Relaxed structures: I41/a CaMoO4(001) on C2/c Y2MoO6(010)

3 cells of CaMoO4(001) on 1 of Y2MoO6(010), with [100] along [001]; the film is strained by +2.6% and −1.1% in the plane and −0.3% along its normal. The learned potential PET-MAD placed the film on the substrate, for up to three pairs of terminations. DFT then relaxed up to 6 Å on each side of the interface, with the rest of the substrate held and the rest of the film rigid, and the same atoms of each slab alone.

The interface (21 Ca, 37 Mo, 180 O and 32 Y atoms), relaxed in r2SCAN+rVV10:
270
Lattice="5.3349 0 0 0.2295 15.4876 0 0 0 56" pbc="T T F"
O 2.655 1.366 7.545
O 5.146 9.162 7.55
O 0.233 14.112 7.548
O 3.098 6.318 7.551
O 5.03 4.219 7.775
O 3.21 11.257 7.778
Y 4.002 -0.001 8.455
Y 1.408 2.579 8.592
Y 1.492 12.906 8.592
Mo 3.98 5.308 8.683
Mo 4.264 10.169 8.682
Y 1.456 7.74 8.825
O 2.839 4.1 9.454
O 5.406 11.378 9.45
O 5.296 6.224 9.567
O 2.955 9.25 9.573
O 0.094 1.167 9.696
O 2.806 14.321 9.698
O 2.697 6.583 10.167
O 0.216 8.896 10.168
O 2.828 1.614 10.354
O 5.408 13.868 10.354
O 0.17 3.559 10.517
O 2.731 11.927 10.515
Y 1.333 0 11.207
Mo 4.236 2.438 11.161
Mo 3.996 13.052 11.163
Y 1.63 5.154 11.458
Y 4.116 7.745 11.509
Y 1.266 10.335 11.458
O 3.411 3.648 12.178
O 4.821 11.84 12.179
O 4.881 1.24 12.315
O 3.35 14.248 12.317
O 0.159 6.322 12.514
O 2.737 9.167 12.516
O 2.831 6.325 12.936
O 5.401 9.163 12.936
O 2.194 1.238 13.076
O 0.703 14.25 13.076
O 0.738 3.647 13.293
O 2.159 11.84 13.293
Y 1.448 7.744 13.917
Y 4.282 5.131 14.009
Y 3.95 10.356 14.009
Y 4.001 0 14.219
Mo 1.553 2.388 14.288
Mo 1.344 13.099 14.288
O 2.78 3.549 14.983
O 5.452 11.939 14.983
O 0.153 1.635 15.155
O 2.744 13.852 15.155
O 5.384 6.614 15.327
O 2.848 8.874 15.327
O 2.733 1.13 15.632
O 5.499 14.358 15.632
O 2.629 6.108 15.804
O 0.268 9.379 15.804
O 5.337 4.195 15.977
O 2.895 11.293 15.977
Mo 1.23 5.355 16.671
Y 4.116 7.744 16.741
Mo 1.668 10.132 16.671
Y 1.334 0 17.043
Y 3.835 2.612 16.95
Y 4.397 12.875 16.95
O 2.045 4.096 17.666
O 0.852 11.391 17.666
O 0.588 6.506 17.883
O 2.309 8.982 17.883
O 5.286 1.419 18.024
O 2.946 14.069 18.024
O 2.619 1.419 18.426
O 0.278 14.069 18.426
O 3.255 6.506 18.567
O 4.976 8.982 18.567
O 4.712 4.096 18.783
O 3.52 11.391 18.783
Y 4.001 0 19.407
Y 1.167 2.612 19.499
Y 1.73 12.875 19.499
Y 1.448 7.744 19.709
Mo 3.897 5.355 19.779
Mo 4.335 10.132 19.779
O 2.67 4.195 20.473
O 0.227 11.293 20.473
O 5.296 6.108 20.645
O 2.936 9.379 20.645
O 0.066 1.13 20.818
O 2.832 14.358 20.818
O 2.717 6.614 21.122
O 0.18 8.874 21.122
O 2.821 1.635 21.294
O 5.411 13.852 21.294
O 0.113 3.549 21.467
O 2.785 11.939 21.467
Y 1.334 0 22.231
Mo 4.22 2.388 22.161
Mo 4.012 13.099 22.161
Y 1.615 5.131 22.441
Y 1.282 10.356 22.441
Y 4.116 7.744 22.533
O 3.405 3.647 23.156
O 4.827 11.84 23.156
O 4.862 1.238 23.373
O 3.37 14.25 23.373
O 0.172 6.329 23.512
O 2.724 9.158 23.512
O 2.834 6.326 23.925
O 5.399 9.161 23.925
O 2.197 1.254 24.102
O 0.7 14.232 24.101
O 0.768 3.634 24.263
O 2.13 11.852 24.262
Y 4.301 5.152 24.975
Y 1.449 7.743 24.97
Y 3.93 10.334 24.974
Y 4.001 -0.001 25.207
Mo 1.588 2.43 25.299
Mo 1.309 13.056 25.297
O 2.9 3.533 25.93
O 5.336 11.949 25.93
O 0.21 1.564 26.142
O 2.687 13.917 26.141
O 5.348 6.539 26.328
O 2.892 8.941 26.326
O 2.784 1.154 26.665
O 5.448 14.329 26.663
O 2.556 6.258 26.785
O 0.349 9.22 26.786
O 0.301 4.011 26.877
O 2.603 11.468 26.876
Mo 1.291 5.296 27.678
Mo 1.612 10.184 27.679
Y 4.118 7.74 27.754
Y 4.017 2.574 27.901
Y 4.216 12.907 27.9
Y 1.564 15.484 27.907
O 2.478 4.314 28.596
O 0.424 11.166 28.595
O 0.258 6.109 28.875
O 2.645 9.37 28.875
O 5.234 1.156 29.005
O 2.999 14.323 29.003
O 2.459 1.7 29.461
O 0.439 13.779 29.46
O 2.78 6.917 29.606
O 5.455 8.562 29.606
O 5.188 3.562 29.681
O 3.046 11.916 29.68
Mo 1.133 2.507 30.419
Mo 1.764 12.969 30.418
Mo 1.45 7.739 30.514
Ca 4.231 15.482 30.572
Ca 3.951 5.163 30.659
Ca 4.278 10.312 30.66
O 2.037 3.731 31.353
O 0.862 11.745 31.351
O 0.684 6.522 31.535
O 2.217 8.956 31.535
O 0.517 1.37 31.616
O 2.38 14.106 31.614
O 3.221 1.301 32.452
O 4.748 3.855 32.482
O 3.316 6.482 32.48
O 4.92 8.994 32.481
O 3.485 11.62 32.482
O 5.012 14.174 32.452
Mo 4.007 2.549 33.428
Ca 1.382 5.111 33.388
Mo 4.117 7.738 33.447
Ca 1.516 10.365 33.388
Mo 4.226 12.927 33.428
Ca 1.564 15.482 33.418
O 5.291 1.785 34.396
O 2.711 3.345 34.358
O 5.395 6.937 34.387
O 2.838 8.538 34.386
O 0.187 12.13 34.359
O 2.941 13.69 34.394
O 2.727 0.769 35.254
O 5.352 4.38 35.251
O 2.804 5.932 35.254
O 5.429 9.543 35.251
O 2.88 11.094 35.254
O 5.505 14.706 35.251
Ca 1.372 2.574 36.222
Mo 4.079 5.155 36.224
Ca 1.448 7.737 36.222
Mo 4.155 10.318 36.224
Ca 1.525 12.899 36.222
Mo 4.231 15.48 36.224
O 4.82 1.232 37.201
O 3.265 3.909 37.196
O 4.897 6.395 37.201
O 3.342 9.071 37.196
O 4.973 11.557 37.201
O 3.418 14.234 37.196
O 2.153 1.233 38.064
O 0.596 3.911 38.067
O 2.23 6.396 38.064
O 0.673 9.074 38.067
O 2.307 11.558 38.064
O 0.75 14.236 38.067
Ca 4.04 2.574 39.042
Mo 1.41 5.156 39.04
Ca 4.117 7.737 39.042
Mo 1.487 10.319 39.04
Ca 4.193 12.899 39.042
Mo 1.563 15.482 39.04
O 0.059 0.77 40.011
O 2.682 4.378 40.013
O 0.136 5.932 40.011
O 2.758 9.54 40.013
O 0.212 11.095 40.011
O 2.835 14.703 40.013
O 2.647 1.799 40.885
O 0.098 3.35 40.887
O 2.723 6.962 40.885
O 0.175 8.513 40.887
O 2.8 12.124 40.885
O 0.251 13.676 40.887
Mo 1.373 2.574 41.857
Ca 4.078 5.156 41.856
Mo 1.449 7.736 41.857
Ca 4.154 10.318 41.856
Mo 1.526 12.899 41.857
Ca 4.231 15.481 41.856
O 0.56 1.328 42.83
O 2.191 3.813 42.834
O 0.636 6.49 42.83
O 2.267 8.976 42.834
O 0.713 11.653 42.83
O 2.344 14.139 42.834
O 3.226 1.335 43.72
O 4.857 3.812 43.722
O 3.302 6.498 43.72
O 4.934 8.975 43.722
O 3.379 11.66 43.72
O 5.01 14.138 43.722
Mo 4.039 2.575 44.694
Ca 1.408 5.153 44.698
Mo 4.115 7.737 44.694
Ca 1.485 10.316 44.698
Mo 4.192 12.9 44.694
Ca 1.561 15.478 44.698
O 5.294 1.723 45.632
O 2.782 3.423 45.636
O 5.371 6.886 45.632
O 2.858 8.585 45.636
O 5.447 12.048 45.632
O 2.935 13.748 45.636
O 2.705 0.885 46.551
O 5.37 4.26 46.559
O 2.782 6.048 46.551
O 5.447 9.422 46.559
O 2.858 11.211 46.551
O 5.523 14.585 46.559
Ca 1.369 2.571 47.399
Ca 1.446 7.734 47.399
Ca 1.522 12.896 47.399
Mo 4.072 5.152 47.452
Mo 4.149 10.315 47.452
Mo 4.225 15.477 47.452
O 4.884 1.139 48.426
O 3.178 4.007 48.426
O 4.96 6.301 48.426
O 3.255 9.169 48.426
O 5.037 11.464 48.426
O 3.331 14.332 48.426

The strained slab of I41/a CaMoO4(001) alone (21 Ca, 21 Mo and 84 O atoms), relaxed in r2SCAN+rVV10:
126
Lattice="5.3349 0 0 0.2295 15.4876 0 0 0 32" pbc="T T F"
O 2.522 1.699 6.625
O 0.22 3.45 6.626
O 2.599 6.862 6.625
O 0.296 8.613 6.626
O 2.675 12.024 6.625
O 0.372 13.775 6.626
Mo 1.371 2.575 7.607
Mo 1.448 7.737 7.607
Mo 1.524 12.9 7.607
Ca 4.077 5.156 7.652
Ca 4.154 10.318 7.652
Ca 4.23 15.481 7.652
O 0.454 1.298 8.505
O 2.29 3.852 8.504
O 0.53 6.46 8.505
O 2.366 9.014 8.504
O 0.606 11.623 8.505
O 2.443 14.177 8.504
O 3.176 1.327 9.418
O 4.903 3.822 9.418
O 3.252 6.49 9.418
O 4.979 8.984 9.418
O 3.329 11.652 9.418
O 5.056 14.147 9.418
Mo 4.039 2.574 10.358
Ca 1.41 5.155 10.351
Mo 4.116 7.737 10.358
Ca 1.487 10.318 10.351
Mo 4.192 12.899 10.358
Ca 1.563 15.481 10.351
O 5.288 1.778 11.335
O 2.789 3.369 11.333
O 5.364 6.94 11.334
O 2.866 8.531 11.333
O 5.441 12.103 11.334
O 2.942 13.694 11.333
O 2.726 0.767 12.219
O 5.351 4.379 12.217
O 2.803 5.93 12.219
O 5.427 9.541 12.217
O 2.879 11.092 12.219
O 5.504 14.704 12.217
Ca 1.371 2.572 13.188
Mo 4.077 5.153 13.189
Ca 1.447 7.735 13.188
Mo 4.154 10.316 13.189
Ca 1.524 12.897 13.188
Mo 4.23 15.478 13.189
O 4.819 1.23 14.167
O 3.264 3.907 14.162
O 4.895 6.393 14.167
O 3.341 9.07 14.162
O 4.972 11.555 14.167
O 3.417 14.232 14.162
O 2.152 1.231 15.03
O 0.595 3.909 15.033
O 2.229 6.394 15.03
O 0.672 9.072 15.033
O 2.305 11.556 15.03
O 0.748 14.235 15.033
Ca 4.039 2.572 16.008
Mo 1.409 5.155 16.006
Ca 4.116 7.735 16.008
Mo 1.485 10.317 16.006
Ca 4.192 12.897 16.008
Mo 1.562 15.48 16.006
O 0.058 0.768 16.977
O 2.681 4.376 16.979
O 0.134 5.931 16.977
O 2.757 9.539 16.979
O 0.211 11.093 16.977
O 2.833 14.701 16.979
O 2.645 1.797 17.851
O 0.097 3.349 17.853
O 2.722 6.96 17.851
O 0.173 8.511 17.853
O 2.798 12.122 17.851
O 0.25 13.674 17.853
Mo 1.372 2.572 18.823
Ca 4.076 5.154 18.822
Mo 1.448 7.735 18.823
Ca 4.153 10.316 18.822
Mo 1.524 12.897 18.823
Ca 4.229 15.479 18.822
O 0.558 1.326 19.796
O 2.19 3.812 19.8
O 0.635 6.488 19.796
O 2.266 8.974 19.8
O 0.711 11.651 19.796
O 2.343 14.137 19.8
O 3.224 1.333 20.686
O 4.856 3.811 20.688
O 3.301 6.496 20.686
O 4.933 8.973 20.688
O 3.377 11.659 20.686
O 5.009 14.136 20.688
Mo 4.037 2.573 21.66
Ca 1.407 5.152 21.664
Mo 4.114 7.736 21.66
Ca 1.483 10.314 21.664
Mo 4.191 12.898 21.66
Ca 1.56 15.477 21.664
O 5.293 1.721 22.598
O 2.781 3.421 22.602
O 5.37 6.884 22.598
O 2.857 8.583 22.602
O 5.446 12.046 22.598
O 2.934 13.746 22.602
O 2.704 0.884 23.517
O 5.369 4.258 23.524
O 2.78 6.046 23.517
O 5.446 9.42 23.524
O 2.857 11.209 23.517
O 5.522 14.583 23.524
Ca 1.368 2.569 24.365
Mo 4.071 5.15 24.418
Ca 1.444 7.732 24.365
Mo 4.147 10.313 24.418
Ca 1.521 12.894 24.365
Mo 4.224 15.475 24.418
O 4.883 1.137 25.392
O 3.177 4.005 25.392
O 4.959 6.299 25.392
O 3.254 9.167 25.392
O 5.036 11.462 25.392
O 3.33 14.33 25.392

The interface (21 Ca, 37 Mo, 180 O and 32 Y atoms), relaxed in r2SCAN+rVV10:
270
Lattice="5.3349 0 0 0.2295 15.4876 0 0 0 56" pbc="T T F"
O 4.602 1.832 7.482
O 2.706 6.643 7.599
O 0.609 14.278 7.606
O 4.788 4.743 7.738
O 5.028 9.293 7.657
O 3.155 11.379 7.847
Y 0.664 2.935 8.448
Y 4.351 0.043 8.542
Mo 3.601 5.619 8.719
Y 1.6 12.899 8.723
Mo 4.153 10.276 8.816
Y 1.2 7.891 8.896
O 2.533 4.261 9.284
O 5.278 11.563 9.528
O 2.761 9.375 9.613
O 4.951 6.499 9.657
O 2.963 14.338 9.744
O 0.271 1.272 9.937
O 2.461 6.679 10.249
O 5.337 9.119 10.255
O 2.972 1.607 10.367
O 5.512 13.968 10.418
O 5.309 3.725 10.462
O 2.746 11.96 10.61
Mo 4.069 13.094 11.172
Y 1.433 0.011 11.299
Mo 4.267 2.417 11.254
Y 1.59 5.123 11.536
Y 4.075 7.745 11.581
Y 1.263 10.387 11.553
O 3.381 3.644 12.224
O 4.848 11.877 12.228
O 3.409 14.244 12.369
O 4.901 1.254 12.457
O 0.148 6.322 12.576
O 2.721 9.179 12.586
O 2.831 6.325 12.999
O 5.401 9.163 12.999
O 2.194 1.238 13.14
O 0.703 14.25 13.14
O 0.738 3.647 13.356
O 2.159 11.84 13.356
Y 1.448 7.744 13.98
Y 4.282 5.131 14.072
Y 3.95 10.356 14.072
Y 4.001 0 14.282
Mo 1.553 2.388 14.351
Mo 1.344 13.099 14.351
O 2.78 3.549 15.046
O 5.452 11.939 15.046
O 0.153 1.635 15.218
O 2.744 13.852 15.218
O 5.384 6.614 15.391
O 2.848 8.874 15.391
O 2.733 1.13 15.695
O 5.499 14.358 15.695
O 2.629 6.108 15.867
O 0.268 9.379 15.867
O 5.337 4.195 16.04
O 2.895 11.293 16.04
Mo 1.23 5.355 16.734
Mo 1.668 10.132 16.734
Y 4.116 7.744 16.804
Y 3.835 2.612 17.013
Y 4.397 12.875 17.013
Y 1.334 0 17.106
O 2.045 4.096 17.729
O 0.852 11.391 17.729
O 0.588 6.506 17.946
O 2.309 8.982 17.946
O 5.286 1.419 18.087
O 2.946 14.069 18.087
O 2.619 1.419 18.489
O 0.278 14.069 18.489
O 3.255 6.506 18.63
O 4.976 8.982 18.63
O 4.712 4.096 18.847
O 3.52 11.391 18.847
Y 4.001 0 19.47
Y 1.167 2.612 19.563
Y 1.73 12.875 19.563
Mo 3.897 5.355 19.842
Y 1.448 7.744 19.772
Mo 4.335 10.132 19.842
O 2.67 4.195 20.536
O 0.227 11.293 20.536
O 5.296 6.108 20.709
O 2.936 9.379 20.709
O 0.066 1.13 20.881
O 2.832 14.358 20.881
O 2.717 6.614 21.185
O 0.18 8.874 21.185
O 2.821 1.635 21.358
O 5.411 13.852 21.358
O 0.113 3.549 21.53
O 2.785 11.939 21.53
Mo 4.22 2.388 22.224
Mo 4.012 13.099 22.224
Y 1.334 0 22.294
Y 1.615 5.131 22.504
Y 1.282 10.356 22.504
Y 4.116 7.744 22.596
O 3.405 3.647 23.22
O 4.827 11.84 23.22
O 4.862 1.238 23.436
O 3.37 14.25 23.436
O 0.172 6.329 23.575
O 2.724 9.157 23.575
O 2.833 6.326 23.988
O 5.398 9.161 23.988
O 2.197 1.254 24.165
O 0.699 14.232 24.165
O 0.767 3.634 24.326
O 2.129 11.852 24.325
Y 4.301 5.151 25.037
Y 1.448 7.743 25.033
Y 3.929 10.334 25.038
Y 4 -0.001 25.271
Mo 1.587 2.43 25.362
Mo 1.308 13.055 25.361
O 2.898 3.534 25.994
O 5.333 11.95 25.994
O 0.208 1.565 26.205
O 2.686 13.918 26.205
O 5.343 6.54 26.391
O 2.888 8.943 26.39
O 2.782 1.154 26.728
O 5.446 14.329 26.727
O 2.55 6.261 26.85
O 0.344 9.222 26.849
O 0.297 4.012 26.94
O 2.599 11.47 26.939
Mo 1.286 5.298 27.743
Mo 1.607 10.185 27.742
Y 4.114 7.741 27.817
Y 4.014 2.575 27.964
Y 4.213 12.908 27.964
Y 1.561 15.486 27.97
O 2.474 4.316 28.66
O 0.419 11.167 28.659
O 0.252 6.11 28.939
O 2.639 9.371 28.938
O 5.23 1.157 29.068
O 2.996 14.324 29.067
O 2.455 1.701 29.524
O 0.435 13.78 29.524
O 5.184 3.563 29.745
O 2.774 6.918 29.67
O 5.45 8.563 29.67
O 3.041 11.917 29.744
Mo 1.129 2.508 30.482
Mo 1.759 12.97 30.482
Mo 1.444 7.739 30.578
Ca 4.227 15.483 30.635
Ca 3.948 5.165 30.723
Ca 4.272 10.312 30.723
O 2.032 3.732 31.416
O 0.856 11.746 31.415
O 0.677 6.522 31.599
O 2.211 8.956 31.599
O 0.513 1.371 31.679
O 2.376 14.106 31.678
O 3.216 1.302 32.515
O 4.743 3.856 32.546
O 3.31 6.483 32.544
O 4.913 8.994 32.544
O 3.479 11.62 32.546
O 5.007 14.174 32.516
Mo 4.002 2.549 33.491
Ca 1.377 5.111 33.451
Mo 4.111 7.738 33.511
Ca 1.51 10.365 33.451
Mo 4.22 12.927 33.491
Ca 1.558 15.482 33.482
O 2.705 3.345 34.422
O 2.832 8.538 34.45
O 0.181 12.13 34.423
O 5.286 1.785 34.459
O 5.389 6.938 34.451
O 2.935 13.69 34.458
O 2.721 0.769 35.317
O 5.346 4.381 35.315
O 2.798 5.932 35.317
O 5.423 9.543 35.315
O 2.874 11.095 35.317
O 5.5 14.706 35.315
Ca 1.366 2.575 36.286
Mo 4.073 5.155 36.287
Ca 1.443 7.737 36.286
Mo 4.149 10.318 36.287
Ca 1.519 12.9 36.286
Mo 4.226 15.48 36.287
O 4.814 1.232 37.264
O 3.259 3.909 37.26
O 4.891 6.395 37.264
O 3.336 9.072 37.26
O 4.967 11.557 37.264
O 3.412 14.234 37.26
O 2.148 1.233 38.128
O 0.591 3.912 38.13
O 2.224 6.396 38.128
O 0.667 9.074 38.13
O 2.301 11.558 38.128
O 0.744 14.237 38.13
Ca 4.035 2.574 39.105
Mo 1.404 5.157 39.104
Ca 4.111 7.737 39.105
Mo 1.481 10.319 39.104
Ca 4.188 12.899 39.105
Mo 1.557 15.482 39.104
O 0.053 0.77 40.075
O 2.676 4.378 40.077
O 0.13 5.933 40.075
O 2.752 9.541 40.077
O 0.206 11.095 40.075
O 2.829 14.703 40.077
O 2.641 1.799 40.949
O 2.717 6.962 40.949
O 2.794 12.124 40.949
O 0.092 3.351 40.951
O 0.169 8.513 40.951
O 0.245 13.676 40.951
Mo 1.367 2.574 41.921
Ca 4.072 5.156 41.919
Mo 1.443 7.737 41.921
Ca 4.148 10.318 41.919
Mo 1.52 12.899 41.921
Ca 4.225 15.481 41.919
O 0.554 1.328 42.893
O 2.185 3.814 42.898
O 0.63 6.49 42.893
O 2.262 8.976 42.898
O 0.707 11.653 42.893
O 2.338 14.139 42.898
O 3.22 1.335 43.784
O 4.851 3.813 43.785
O 3.296 6.498 43.784
O 4.928 8.975 43.785
O 3.373 11.661 43.784
O 5.005 14.138 43.785
Mo 4.033 2.575 44.757
Ca 1.402 5.154 44.762
Mo 4.109 7.738 44.757
Ca 1.479 10.316 44.762
Mo 4.186 12.9 44.757
Ca 1.555 15.479 44.762
O 5.288 1.723 45.696
O 2.776 3.423 45.699
O 5.365 6.886 45.696
O 2.853 8.585 45.699
O 5.442 12.048 45.696
O 2.929 13.748 45.699
O 2.699 0.886 46.615
O 5.365 4.26 46.622
O 2.776 6.048 46.615
O 5.441 9.422 46.622
O 2.852 11.211 46.615
O 5.517 14.585 46.622
Ca 1.363 2.571 47.462
Mo 4.066 5.152 47.516
Ca 1.44 7.734 47.462
Mo 4.143 10.315 47.516
Ca 1.516 12.896 47.462
Mo 4.219 15.477 47.516
O 4.878 1.139 48.489
O 3.173 4.007 48.49
O 4.955 6.301 48.489
O 3.249 9.169 48.49
O 5.031 11.464 48.489
O 3.326 14.332 48.49
